Relaxed surfaces of W5S12Li2 (P2)

Miller indices refer to the conventional cell with roughly a = 6.3 Å, b = 5.5 Å, c = 11.9 Å, beta = 90.5°. A slab's termination, or an adsorbate's site, needn't be the most stable one. Unless it was free, the lattice is the bulk crystal's, which may come from another functional.

A (001) slab (2 Li, 12 S and 5 W atoms), relaxed in r2SCAN+rVV10 with the first 6 atoms held:
19
Lattice="5.5636 0 0 0 6.2801 0 0 0 23.5258" pbc="T T F"
S 3.725 0 10.493
S 0.946 1.57 10.491
S 3.722 3.141 10.495
S 0.939 4.709 10.493
S 4.927 1.439 13.638
S 2.446 5.105 13.648
S 3.724 0 7.371
S 0.943 1.57 7.371
S 3.724 3.141 7.372
S 0.941 4.71 7.372
W 0.009 0 8.932
W 2.792 1.57 8.932
W 0.008 3.139 8.933
W 2.79 4.711 8.933
Li 0.906 0.136 14.881
W 3.688 0.135 14.901
Li 3.694 3.275 14.877
S 2.44 1.45 16.139
S 4.936 5.107 16.144

A (012) slab (12 Li, 72 S and 30 W atoms), relaxed in r2SCAN+rVV10 with the first 40 atoms held:
114
Lattice="12.5603 0 0 0.2722 16.3125 0 0 0 26.9448" pbc="T T F"
Li 6.416 11.334 11.438
Li 12.696 11.334 11.438
S 5.105 9.369 11.713
S 11.385 9.369 11.713
S 3.14 0.113 12.432
S 6.28 0.113 12.436
S 9.42 0.113 12.432
S 12.56 0.113 12.436
S 1.57 4.289 12.532
S 4.709 4.295 12.527
S 7.85 4.289 12.532
S 10.989 4.295 12.527
W 1.57 1.89 12.817
W 4.71 1.892 12.818
W 7.85 1.89 12.817
W 10.991 1.892 12.818
S 1.448 11.196 13.418
S 7.728 11.196 13.418
S 1.439 7.67 13.521
S 7.719 7.67 13.521
Li 3.276 9.432 13.478
W 6.416 9.436 13.473
Li 9.556 9.432 13.478
W 12.696 9.436 13.473
S 1.843 14.531 14.468
S 4.983 14.527 14.474
S 8.123 14.531 14.468
S 11.263 14.527 14.474
S 3.141 2.399 14.564
S 6.28 2.395 14.565
S 9.421 2.399 14.564
S 12.56 2.395 14.565
W 3.412 16.308 14.85
W 9.692 16.308 14.85
W 0.272 16.307 14.851
W 6.552 16.307 14.851
S 5.113 9.511 15.238
S 11.393 9.511 15.238
Li 0.136 7.539 15.507
Li 6.416 7.539 15.507
S 7.759 7.031 7.309
S 11.036 7.038 7.305
S 1.538 7.115 7.265
S 4.733 7.102 7.251
S 4.885 13.349 7.575
S 11.092 14.072 7.78
S 6.296 3.817 8.312
S 12.546 3.824 8.307
S 9.418 3.855 8.333
S 3.141 4.023 8.311
Li 11.961 16.296 8.667
W 1.396 5.642 8.792
W 4.891 5.638 8.787
W 11.007 5.566 8.848
W 7.831 5.564 8.855
S 1.04 11.623 9.1
S 7.575 11.606 9.319
Li 3.155 13.227 9.327
W 6.22 13.361 9.29
S 7.497 15.132 9.295
W 12.478 13.484 9.385
Li 9.267 13.433 9.489
S 1.37 15.114 9.605
S 1.597 2.017 10.405
S 4.695 2.002 10.403
S 7.847 1.976 10.416
S 10.997 1.967 10.406
S 3.144 6.244 10.369
S 9.423 6.201 10.519
S 6.301 6.23 10.559
S 12.533 6.228 10.558
W 9.418 3.738 10.808
W 3.145 3.796 10.784
W 6.288 3.751 10.804
W 12.558 3.755 10.801
S 4.945 13.292 11.106
S 11.271 13.315 11.216
S 4.968 5.584 15.748
S 11.215 5.596 15.872
S 3.382 12.614 16.444
S 9.661 12.608 16.442
S 0.305 12.613 16.451
S 6.58 12.613 16.455
S 1.569 0.515 16.595
S 4.714 0.514 16.604
S 7.852 0.504 16.599
S 10.991 0.509 16.596
W 1.844 14.442 16.88
W 4.983 14.417 16.865
W 8.122 14.435 16.881
W 11.261 14.415 16.857
S 7.644 3.789 17.31
Li 2.978 5.465 17.465
W 6.186 5.408 17.568
Li 9.425 5.668 17.635
S 1.284 7.297 17.644
S 1.206 3.767 17.672
W 12.49 5.538 17.684
S 7.302 7.274 17.866
Li 5.626 2.58 18.135
W 0.264 12.642 18.747
W 3.421 12.638 18.745
W 9.706 12.634 18.742
S 3.44 14.944 18.664
S 6.526 14.945 18.666
S 9.724 14.94 18.66
S 12.8 14.947 18.66
W 6.543 12.639 18.753
S 4.982 10.973 19.093
S 11.267 10.974 19.103
S 4.807 4.782 19.165
S 11.152 5.554 19.399
S 1.845 12.329 20.404
S 8.127 12.329 20.404

A (025) slab (12 Li, 72 S and 30 W atoms), relaxed in r2SCAN+rVV10 with the first 61 atoms held:
114
Lattice="6.2801 0 0 0.5444 36.6465 0 0 0 27.9765" pbc="T T F"
W 6.416 9.53 11.248
Li 6.688 27.854 11.248
Li 3.276 9.525 11.253
S 5.377 25.871 11.303
S 1.448 11.285 11.389
S 4.981 20.737 11.549
S 3.141 2.415 11.552
S 6.28 2.411 11.552
W 1.842 18.315 11.57
W 4.983 18.317 11.571
S 1.842 20.731 11.552
W 0.544 36.64 11.57
W 3.684 36.641 11.569
S 1.843 14.483 12.803
S 4.983 14.479 12.808
S 0.544 32.803 12.805
S 3.684 32.804 12.801
S 1.711 23.981 12.911
S 5.113 9.409 13.011
S 5.105 5.436 13.114
Li 0.136 7.419 13.059
W 0.408 25.742 13.059
Li 3.548 25.737 13.064
S 1.72 27.497 13.2
S 1.57 0.296 13.363
S 4.709 0.302 13.36
W 0.272 16.205 13.381
W 3.412 16.206 13.38
S 3.413 18.627 13.363
S 6.553 18.623 13.363
W 2.114 34.527 13.38
W 5.255 34.529 13.382
S 0.272 12.369 14.616
S 3.412 12.369 14.612
S 2.115 30.695 14.614
S 5.255 30.691 14.619
S 1.439 3.546 14.722
S 5.385 25.62 14.822
W 0.136 5.307 14.87
Li 3.276 5.302 14.874
S 5.377 21.647 14.925
Li 0.408 23.631 14.87
S 1.448 7.062 15.011
W 1.842 14.092 15.191
W 4.983 14.094 15.193
S 1.842 16.508 15.174
S 4.981 16.514 15.171
W 0.544 32.417 15.192
W 3.684 32.418 15.191
S 0.545 34.835 15.174
S 3.685 34.838 15.174
S 1.843 10.26 16.425
S 4.983 10.256 16.43
S 0.544 28.58 16.427
S 3.684 28.581 16.423
S 1.711 19.758 16.533
S 5.113 5.185 16.633
Li 0.136 3.196 16.681
W 0.408 21.519 16.681
Li 3.548 21.514 16.685
S 1.72 23.274 16.822
S 1.567 2.45 7.314
S 4.709 2.498 7.313
S 5.322 30.344 7.652
W 3.097 4.047 8.108
W 6.318 4.048 8.112
S 1.841 18.639 9.125
S 4.983 18.644 9.123
S 3.143 0.374 9.19
S 6.276 0.373 9.191
S 1.652 28.339 9.204
Li 3.511 30.085 9.407
W 6.649 30.136 9.361
S 5.104 9.649 9.517
S 1.703 31.856 9.539
W 1.57 2.101 9.763
W 4.71 2.108 9.762
S 1.569 4.58 9.813
S 4.706 4.585 9.763
W 3.409 20.242 9.861
W 6.554 20.243 9.861
S 0.272 16.581 11.005
S 3.413 16.581 11.005
S 2.116 34.917 10.997
S 5.254 34.911 10.995
S 1.459 7.749 11.128
S 5.369 29.925 11.159
Li 6.316 18.364 15.851
S 4.923 1.21 16.726
W 0.271 11.993 16.996
W 3.414 11.994 16.995
S 0.273 14.407 16.985
S 3.411 14.406 16.984
W 2.111 30.28 16.972
W 5.259 30.288 16.981
S 2.115 32.684 16.986
S 5.257 32.721 16.993
S 1.864 35.806 18
S 3.411 8.175 18.321
S 0.275 8.175 18.363
S 5.376 21.33 18.396
W 6.165 0.751 18.481
Li 3.034 0.907 18.454
W 1.849 9.907 18.802
W 4.977 9.909 18.807
S 1.843 12.316 18.785
S 4.983 12.319 18.786
S 0.543 30.507 18.762
S 3.687 30.464 18.752
Li 6.227 34.399 18.77
S 1.058 2.53 18.997
S 5.345 36.599 20.012
S 0.273 10.104 20.581
S 3.413 10.129 20.582
